Relaxed structures: R-3m Sb(0001) on Pm-3m ScRh3(100)

9 cells of Sb(0001) on 10 of ScRh3(100), with [10-10] along [010]; the film is strained by +3.8% and −0.1% in the plane and −2.5% along its normal. The learned potential PET-MAD placed the film on the substrate, for up to three pairs of terminations. DFT then relaxed up to 6 Å on each side of the interface, with the rest of the substrate held and the rest of the film rigid, and the same atoms of each slab alone.

The interface (Rh90Sb72Sc30), relaxed in r2SCAN+rVV10:
192
Lattice="-7.7817 0 0 -3.8909 -19.4543 0 0 0 38.4" pbc="T T F"
Rh -9.726 -17.509 7.011
Rh -5.835 -17.509 7.011
Sc -7.779 -15.563 6.985
Sc -3.888 -15.563 6.985
Rh -9.726 -13.618 7.011
Rh -5.835 -13.618 7.011
Sc -7.779 -11.672 6.985
Sc -3.888 -11.672 6.985
Rh -9.726 -9.727 7.011
Rh -5.835 -9.727 7.011
Sc -7.779 -7.781 6.985
Sc -3.888 -7.781 6.985
Rh -5.835 -5.836 7.011
Rh -1.944 -5.836 7.011
Sc -7.779 -3.89 6.985
Sc -3.888 -3.89 6.985
Rh -5.835 -1.945 7.011
Rh -1.944 -1.945 7.011
Sc -7.779 0.001 6.985
Sc -3.888 0.001 6.985
Rh -7.782 -17.508 8.895
Rh -3.891 -17.508 8.895
Rh -9.727 -15.564 8.895
Rh -5.836 -15.564 8.895
Rh -7.782 -13.617 8.895
Rh -3.891 -13.617 8.895
Rh -9.727 -11.673 8.895
Rh -5.836 -11.673 8.895
Rh -7.782 -9.726 8.895
Rh -3.891 -9.726 8.895
Rh -5.836 -7.782 8.895
Rh -1.945 -7.782 8.895
Rh -7.782 -5.835 8.895
Rh -3.891 -5.835 8.895
Rh -5.836 -3.891 8.895
Rh -1.945 -3.891 8.895
Rh -7.782 -1.945 8.895
Rh -3.891 -1.945 8.895
Rh -5.836 0 8.895
Rh -1.945 0 8.895
Sc -7.783 -19.452 10.84
Sc -3.893 -19.452 10.84
Rh -9.728 -17.507 10.822
Rh -5.837 -17.507 10.822
Sc -7.783 -15.561 10.84
Sc -3.893 -15.561 10.84
Rh -9.728 -13.616 10.822
Rh -5.837 -13.616 10.822
Sc -7.783 -11.67 10.84
Sc -3.893 -11.67 10.84
Rh -5.837 -9.726 10.822
Rh -1.946 -9.726 10.822
Sc -7.783 -7.779 10.84
Sc -3.893 -7.779 10.84
Rh -5.837 -5.835 10.822
Rh -1.946 -5.835 10.822
Sc -7.783 -3.888 10.84
Sc -3.893 -3.888 10.84
Rh -5.837 -1.944 10.822
Rh -1.946 -1.944 10.822
Rh -9.729 -11.665 12.742
Rh -7.795 -9.714 12.741
Rh -3.884 -9.712 12.742
Rh -5.836 -3.869 12.726
Rh -7.786 -17.534 12.779
Rh -3.891 -17.534 12.783
Rh -9.73 -15.581 12.78
Rh -5.837 -15.59 12.763
Rh -7.786 -13.629 12.775
Rh -3.891 -13.63 12.78
Rh -5.842 -11.67 12.764
Rh -5.838 -7.766 12.753
Rh -1.948 -7.782 12.756
Rh -7.787 -5.836 12.755
Rh -3.889 -5.831 12.752
Rh -1.947 -3.877 12.76
Rh -7.777 -1.912 12.783
Rh -3.898 -1.91 12.778
Rh -5.838 -0.001 12.802
Rh -1.948 0.002 12.817
Rh -5.848 -13.627 14.618
Sc -7.863 -11.57 14.617
Sc -3.828 -11.568 14.607
Sc -7.842 -7.826 14.627
Sc -3.838 -7.817 14.641
Sc -7.728 -3.874 14.587
Sc -3.944 -3.858 14.589
Sc -7.777 -15.674 14.676
Sc -3.898 -15.672 14.681
Rh -9.721 -13.633 14.686
Rh -5.845 -9.682 14.668
Rh -5.835 -5.849 14.65
Rh -1.95 -5.819 14.689
Rh -1.945 -1.925 14.723
Sc -11.595 -19.431 14.773
Sc -7.863 -19.437 14.764
Rh -9.727 -17.529 14.845
Rh -5.84 -17.547 14.779
Rh -5.833 -1.969 14.806
Rh -1.95 -9.692 14.856
Rh -7.76 -13.556 16.435
Rh -3.916 -13.55 16.403
Rh -5.852 -11.652 16.4
Rh -5.844 -7.756 16.488
Rh -7.767 -5.85 16.502
Rh -3.917 -5.816 16.513
Rh -1.948 -3.893 16.54
Rh -5.844 -15.527 16.628
Rh -1.966 -0.021 16.608
Rh -9.716 -15.515 16.692
Rh -7.802 -2.051 16.664
Rh -3.871 -2.038 16.711
Rh -9.733 -11.722 16.817
Rh -7.705 -9.694 16.826
Rh -3.971 -9.692 16.796
Rh -1.944 -7.664 16.793
Rh -5.843 -3.981 16.756
Rh -3.953 -17.489 16.946
Rh -5.833 -0.077 16.923
Rh -7.718 -17.498 16.979
Sb -4.193 -11.821 18.331
Sb -7.797 -15.074 18.425
Sb -3.876 -15.076 18.375
Sb -7.528 -11.826 18.379
Sb -4.14 -7.551 18.409
Sb -7.537 -7.55 18.439
Sb -1.963 -9.645 18.522
Sb -8.044 -4.195 18.456
Sb -3.579 -4.205 18.516
Sb -9.733 -17.569 18.648
Sb -0.304 -0.327 18.561
Sb -5.816 -2.189 18.669
Sb -3.543 -0.341 18.661
Sb -5.832 -17.248 18.88
Sb -9.821 -12.111 20.408
Sb -1.858 -6.37 20.36
Sb -1.861 -2.397 20.532
Sb -9.763 -15.028 20.662
Sb -4.367 -6.733 22.542
Sb -8.375 -4.575 22.521
Sb -4.329 -2.404 22.526
Sb -0.558 -0.327 22.541
Sb -8.303 -17.514 22.581
Sb -4.387 -15.385 22.59
Sb -4.378 -11.063 22.554
Sb -8.31 -8.862 22.552
Sb -8.257 -13.203 22.711
Sb -10.873 -17.54 24.079
Sb -6.983 -15.378 24.079
Sb -3.092 -13.216 24.079
Sb -6.983 -11.055 24.079
Sb -3.092 -8.893 24.079
Sb -6.983 -6.732 24.079
Sb -3.092 -4.57 24.079
Sb -6.983 -2.409 24.079
Sb -3.092 -0.247 24.079
Sb -5.693 -17.535 26.282
Sb -9.584 -15.374 26.282
Sb -5.693 -13.212 26.282
Sb -9.584 -11.05 26.282
Sb -5.693 -8.889 26.282
Sb -1.802 -6.727 26.282
Sb -5.693 -4.566 26.282
Sb -1.802 -2.404 26.282
Sb -5.693 -0.242 26.282
Sb -8.262 -17.538 27.735
Sb -4.371 -15.376 27.735
Sb -8.262 -13.215 27.735
Sb -4.371 -11.053 27.735
Sb -8.262 -8.892 27.735
Sb -4.371 -6.73 27.735
Sb -8.262 -4.569 27.735
Sb -4.371 -2.407 27.735
Sb -0.48 -0.245 27.735
Sb -10.804 -17.53 30.029
Sb -6.913 -15.369 30.029
Sb -3.022 -13.207 30.029
Sb -6.913 -11.046 30.029
Sb -3.022 -8.884 30.029
Sb -6.913 -6.722 30.029
Sb -3.022 -4.561 30.029
Sb -6.913 -2.399 30.029
Sb -3.022 -0.238 30.029
Sb -5.597 -17.533 31.492
Sb -9.487 -15.371 31.492
Sb -5.597 -13.21 31.492
Sb -9.487 -11.048 31.492
Sb -5.597 -8.887 31.492
Sb -1.706 -6.725 31.492
Sb -5.597 -4.564 31.492
Sb -1.706 -2.402 31.492
Sb -5.597 -0.24 31.492

The strained slab of R-3m Sb(0001) alone (Sb72), relaxed in r2SCAN+rVV10:
72
Lattice="-7.7817 0 0 -3.8909 -19.4543 0 0 0 25.92" pbc="T T F"
Sb -10.989 -17.507 6.634
Sb -7.098 -15.345 6.635
Sb -3.207 -13.184 6.633
Sb -7.098 -11.022 6.633
Sb -3.206 -8.861 6.632
Sb -7.096 -6.7 6.633
Sb -3.206 -4.538 6.633
Sb -7.097 -2.376 6.634
Sb -3.207 -0.214 6.633
Sb -5.795 -17.507 8.124
Sb -9.686 -15.345 8.125
Sb -5.795 -13.183 8.124
Sb -9.686 -11.023 8.124
Sb -5.794 -8.861 8.124
Sb -1.903 -6.699 8.124
Sb -5.794 -4.538 8.124
Sb -1.903 -2.376 8.124
Sb -5.795 -0.214 8.124
Sb -8.335 -17.511 10.386
Sb -4.444 -15.349 10.386
Sb -8.335 -13.188 10.385
Sb -4.444 -11.026 10.386
Sb -8.335 -8.865 10.385
Sb -4.444 -6.703 10.385
Sb -8.336 -4.541 10.385
Sb -4.445 -2.38 10.385
Sb -0.553 -0.218 10.385
Sb -10.917 -17.511 11.862
Sb -7.026 -15.349 11.862
Sb -3.135 -13.187 11.862
Sb -7.026 -11.026 11.862
Sb -3.135 -8.864 11.862
Sb -7.026 -6.703 11.862
Sb -3.135 -4.541 11.862
Sb -7.026 -2.38 11.862
Sb -3.135 -0.218 11.862
Sb -5.736 -17.506 14.065
Sb -9.627 -15.345 14.065
Sb -5.736 -13.183 14.065
Sb -9.627 -11.021 14.065
Sb -5.736 -8.86 14.065
Sb -1.845 -6.698 14.065
Sb -5.736 -4.537 14.065
Sb -1.845 -2.375 14.065
Sb -5.736 -0.213 14.065
Sb -8.305 -17.509 15.518
Sb -4.414 -15.347 15.518
Sb -8.305 -13.186 15.518
Sb -4.414 -11.024 15.518
Sb -8.305 -8.863 15.518
Sb -4.414 -6.701 15.518
Sb -8.305 -4.54 15.518
Sb -4.414 -2.378 15.518
Sb -0.523 -0.216 15.518
Sb -10.847 -17.501 17.812
Sb -6.956 -15.34 17.812
Sb -3.066 -13.178 17.812
Sb -6.956 -11.017 17.812
Sb -3.066 -8.855 17.812
Sb -6.956 -6.693 17.812
Sb -3.066 -4.532 17.812
Sb -6.956 -2.37 17.812
Sb -3.066 -0.209 17.812
Sb -5.64 -17.504 19.275
Sb -9.531 -15.342 19.275
Sb -5.64 -13.181 19.275
Sb -9.531 -11.019 19.275
Sb -5.64 -8.858 19.275
Sb -1.749 -6.696 19.275
Sb -5.64 -4.535 19.275
Sb -1.749 -2.373 19.275
Sb -5.64 -0.211 19.275

The interface (Rh90Sb72Sc30), relaxed in r2SCAN+rVV10:
192
Lattice="-7.7817 0 0 -3.8909 -19.4543 0 0 0 38.4" pbc="T T F"
Rh -7.78 -17.509 7.014
Rh -3.889 -17.509 7.014
Rh -9.725 -15.57 7.015
Rh -5.834 -15.57 7.015
Rh -7.78 -13.618 7.014
Rh -3.889 -13.618 7.014
Rh -9.725 -11.679 7.015
Rh -5.834 -11.679 7.015
Rh -7.78 -9.727 7.014
Rh -3.889 -9.727 7.014
Rh -5.834 -7.788 7.015
Rh -1.943 -7.788 7.015
Rh -7.78 -5.837 7.014
Rh -3.889 -5.837 7.014
Rh -5.834 -3.898 7.015
Rh -1.943 -3.898 7.015
Rh -7.78 -1.946 7.014
Rh -3.889 -1.946 7.014
Rh -5.834 -0.007 7.015
Rh -1.943 -0.007 7.015
Rh -9.726 -17.51 8.841
Rh -5.835 -17.51 8.841
Rh -9.726 -13.619 8.841
Rh -5.835 -13.619 8.841
Rh -9.726 -9.728 8.841
Rh -5.835 -9.728 8.841
Rh -5.835 -5.837 8.841
Rh -1.944 -5.837 8.841
Rh -5.835 -1.946 8.841
Rh -1.944 -1.946 8.841
Sc -7.779 -15.562 8.867
Sc -3.889 -15.562 8.867
Sc -7.779 -11.671 8.867
Sc -3.889 -11.671 8.867
Sc -7.779 -7.78 8.867
Sc -3.889 -7.78 8.867
Sc -7.779 -3.889 8.867
Sc -3.889 -3.889 8.867
Sc -7.779 0.002 8.867
Sc -3.889 0.002 8.867
Rh -7.78 -17.51 10.788
Rh -3.889 -17.51 10.788
Rh -9.727 -15.568 10.788
Rh -5.836 -15.568 10.788
Rh -7.78 -13.619 10.788
Rh -3.889 -13.619 10.788
Rh -9.727 -11.677 10.788
Rh -5.836 -11.677 10.788
Rh -7.78 -9.728 10.788
Rh -3.889 -9.728 10.788
Rh -5.836 -7.786 10.788
Rh -1.945 -7.786 10.788
Rh -7.78 -5.837 10.788
Rh -3.889 -5.837 10.788
Rh -5.836 -3.895 10.788
Rh -1.945 -3.895 10.788
Rh -7.78 -1.946 10.788
Rh -3.889 -1.946 10.788
Rh -5.836 -0.004 10.788
Rh -1.945 -0.004 10.788
Rh -9.72 -17.515 12.702
Rh -5.829 -17.507 12.701
Sc -7.799 -15.561 12.72
Sc -3.869 -15.558 12.713
Rh -9.731 -13.618 12.736
Rh -5.838 -13.623 12.707
Sc -7.806 -11.677 12.729
Sc -3.869 -11.681 12.729
Rh -5.833 -9.731 12.704
Rh -1.951 -9.732 12.722
Sc -7.806 -7.782 12.73
Sc -3.867 -7.784 12.723
Rh -5.831 -5.836 12.705
Rh -1.95 -5.835 12.722
Sc -7.803 -3.889 12.729
Sc -3.87 -3.885 12.727
Rh -5.837 -1.942 12.709
Rh -1.947 -1.947 12.735
Sc -3.87 -0.005 12.714
Sc -0.014 -0.007 12.717
Rh -9.713 -19.438 14.622
Rh -7.783 -17.519 14.65
Rh -3.894 -17.506 14.646
Rh -5.821 -15.584 14.622
Rh -5.842 -11.687 14.613
Rh -5.833 -7.784 14.604
Rh -5.841 -3.879 14.614
Rh -9.728 -15.516 14.727
Rh -7.806 -13.63 14.687
Rh -3.839 -13.636 14.7
Rh -9.733 -11.663 14.739
Rh -7.824 -9.729 14.673
Rh -3.866 -9.731 14.668
Rh -1.963 -7.78 14.729
Rh -7.825 -5.836 14.674
Rh -3.864 -5.836 14.665
Rh -1.95 -3.9 14.735
Rh -7.809 -1.938 14.691
Rh -3.835 -1.929 14.697
Rh -1.94 -0.052 14.729
Rh -9.728 -17.548 16.448
Rh -5.829 -17.472 16.45
Rh -5.828 -13.679 16.455
Sc -7.675 -11.681 16.537
Sc -4.035 -11.696 16.544
Rh -5.854 -9.73 16.492
Sc -7.677 -7.78 16.51
Rh -5.851 -5.836 16.49
Sc -7.677 -3.888 16.538
Sc -4.028 -3.873 16.538
Rh -5.824 -1.89 16.453
Sc -3.904 -19.435 16.626
Sc -7.799 -15.593 16.616
Sc -4.014 -7.785 16.579
Sc -3.842 -15.539 16.657
Rh -1.977 -9.691 16.7
Rh -1.982 -5.868 16.707
Sc -3.843 -0.02 16.651
Rh -9.666 -13.538 16.811
Rh -1.88 -2.028 16.825
Sb -9.797 -11.427 18.665
Sb -1.871 -7.774 18.7
Sb -2.026 -4.124 18.675
Sb -5.883 -18.034 18.869
Sb -9.776 -16.988 18.866
Sb -5.764 -14.005 18.924
Sb -5.754 -1.553 18.921
Sb -5.769 -9.829 18.971
Sb -5.77 -5.731 18.968
Sb -8.806 -14.257 19.247
Sb -1.004 -1.306 19.268
Sb -4.359 -11.921 20.439
Sb -4.271 -7.779 20.431
Sb -4.366 -3.638 20.448
Sb -8.283 -18.843 20.459
Sb -4.396 -16.168 20.453
Sb -8.171 -9.869 20.619
Sb -8.173 -5.697 20.616
Sb -6.925 -12.034 22.502
Sb -6.923 -3.535 22.505
Sb -10.772 -18.584 22.56
Sb -6.884 -16.443 22.56
Sb -3.026 -14.249 22.569
Sb -3.021 -9.956 22.575
Sb -6.957 -7.785 22.559
Sb -3.017 -5.621 22.576
Sb -3.025 -1.324 22.566
Sb -5.578 -18.595 24.058
Sb -9.469 -16.434 24.058
Sb -5.578 -14.272 24.058
Sb -9.469 -12.11 24.058
Sb -5.578 -9.949 24.058
Sb -1.687 -7.787 24.058
Sb -5.578 -5.626 24.058
Sb -1.687 -3.464 24.058
Sb -5.578 -1.302 24.058
Sb -8.179 -18.591 26.261
Sb -4.288 -16.429 26.261
Sb -8.179 -14.268 26.261
Sb -4.288 -12.106 26.261
Sb -8.179 -9.944 26.261
Sb -4.288 -7.783 26.261
Sb -8.179 -5.621 26.261
Sb -4.288 -3.46 26.261
Sb -0.397 -1.298 26.261
Sb -10.748 -18.594 27.714
Sb -6.857 -16.432 27.714
Sb -2.966 -14.27 27.714
Sb -6.857 -12.109 27.714
Sb -2.966 -9.947 27.714
Sb -6.857 -7.786 27.714
Sb -2.966 -5.624 27.714
Sb -6.857 -3.462 27.714
Sb -2.966 -1.301 27.714
Sb -5.508 -18.586 30.008
Sb -9.399 -16.424 30.008
Sb -5.508 -14.263 30.008
Sb -9.399 -12.101 30.008
Sb -5.508 -9.94 30.008
Sb -1.618 -7.778 30.008
Sb -5.508 -5.616 30.008
Sb -1.618 -3.455 30.008
Sb -5.508 -1.293 30.008
Sb -8.083 -18.589 31.471
Sb -4.192 -16.427 31.471
Sb -8.083 -14.265 31.471
Sb -4.192 -12.104 31.471
Sb -8.083 -9.942 31.471
Sb -4.192 -7.781 31.471
Sb -8.083 -5.619 31.471
Sb -4.192 -3.457 31.471
Sb -0.301 -1.296 31.471
